Relaxed structures: Fm-3m Pt(100) on P4/nmm BaHCl(001)

5 cells of Pt(100) on 2 of BaHCl(001), with [031] along [110]; the film is strained by −0.7% and −0.7% in the plane and +1.2% along its normal. The learned potential PET-MAD placed the film on the substrate, for up to three pairs of terminations. DFT then relaxed up to 6 Å on each side of the interface, with the rest of the substrate held and the rest of the film rigid, and the same atoms of each slab alone.

The interface (Ba12Cl12H12Pt30), relaxed in r2SCAN+rVV10:
66
Lattice="4.369 4.369 0 -4.369 4.369 0 0 0 44.8" pbc="T T F"
Cl -2.184 4.371 6.695
Cl 2.185 4.371 6.695
Ba 0.003 2.184 7.733
Ba 0.002 6.553 7.733
H 2.18 2.182 9.227
H -0.001 4.366 9.227
H 2.18 6.551 9.227
H -0.001 8.735 9.227
Ba -2.188 4.371 10.714
Ba 2.181 4.371 10.714
Cl 0 2.185 11.707
Cl 0 6.554 11.707
Cl -2.184 4.369 13.909
Cl 2.185 4.369 13.909
Ba 0 2.185 14.905
Ba 0 6.554 14.905
H 0 0 16.402
H -2.185 2.185 16.402
H 2.185 2.185 16.402
H 0 4.369 16.402
Ba -2.184 4.369 17.899
Ba 2.185 4.369 17.899
Cl 0 2.185 18.894
Cl 0 6.554 18.894
Cl -2.184 4.369 21.097
Cl 2.185 4.369 21.097
Ba -0.005 2.191 22.09
Ba 0.004 6.547 22.09
H -0.001 0 23.611
H -2.185 2.185 23.58
H 2.184 2.185 23.601
H 0 4.369 23.569
Ba -2.205 4.389 25.104
Ba 2.204 4.35 25.105
Cl -0.066 2.292 25.878
Cl 0.063 6.448 25.875
Pt -0.5 3.058 28.166
Pt 0.47 5.678 28.166
Pt 2.172 2.184 28.38
Pt -3.087 3.978 28.362
Pt 3.058 4.76 28.362
Pt 1.268 3.972 30.225
Pt -1.295 4.766 30.224
Pt 2.171 6.554 30.244
Pt 0.421 1.334 30.28
Pt -0.449 7.404 30.28
Pt 2.171 2.184 32.209
Pt -0.445 3.063 32.225
Pt -3.067 3.927 32.224
Pt 3.039 4.811 32.224
Pt 0.417 5.676 32.225
Pt 0.423 1.311 34.195
Pt 1.297 3.932 34.195
Pt -1.325 4.806 34.195
Pt 2.171 6.554 34.195
Pt -0.451 7.428 34.195
Pt 2.171 2.185 36.177
Pt -0.45 3.059 36.177
Pt -3.072 3.933 36.177
Pt 3.045 4.806 36.177
Pt 0.424 5.68 36.177
Pt 0.424 1.313 38.11
Pt 1.298 3.934 38.11
Pt -1.323 4.808 38.11
Pt 2.172 6.555 38.11
Pt -0.45 7.429 38.11

The strained slab of Fm-3m Pt(100) alone (Pt30), relaxed in r2SCAN+rVV10:
30
Lattice="4.369 4.369 0 -4.369 4.369 0 0 0 23.04" pbc="T T F"
Pt 2.171 2.191 6.618
Pt -0.45 3.064 6.617
Pt -3.074 3.938 6.619
Pt 3.047 4.812 6.618
Pt 0.424 5.686 6.617
Pt 0.421 1.313 8.548
Pt 1.295 3.936 8.547
Pt -1.327 4.807 8.546
Pt 2.169 6.556 8.548
Pt -0.452 7.429 8.549
Pt 2.167 2.184 10.528
Pt -0.454 3.058 10.529
Pt -3.076 3.931 10.529
Pt 3.041 4.806 10.529
Pt 0.42 5.679 10.529
Pt 0.421 1.309 12.508
Pt 1.295 3.93 12.508
Pt -1.327 4.804 12.508
Pt 2.169 6.552 12.508
Pt -0.453 7.426 12.508
Pt 2.169 2.183 14.49
Pt -0.452 3.057 14.49
Pt -3.074 3.93 14.49
Pt 3.043 4.804 14.49
Pt 0.421 5.678 14.49
Pt 0.422 1.311 16.423
Pt 1.296 3.932 16.423
Pt -1.326 4.806 16.423
Pt 2.17 6.553 16.423
Pt -0.452 7.427 16.423
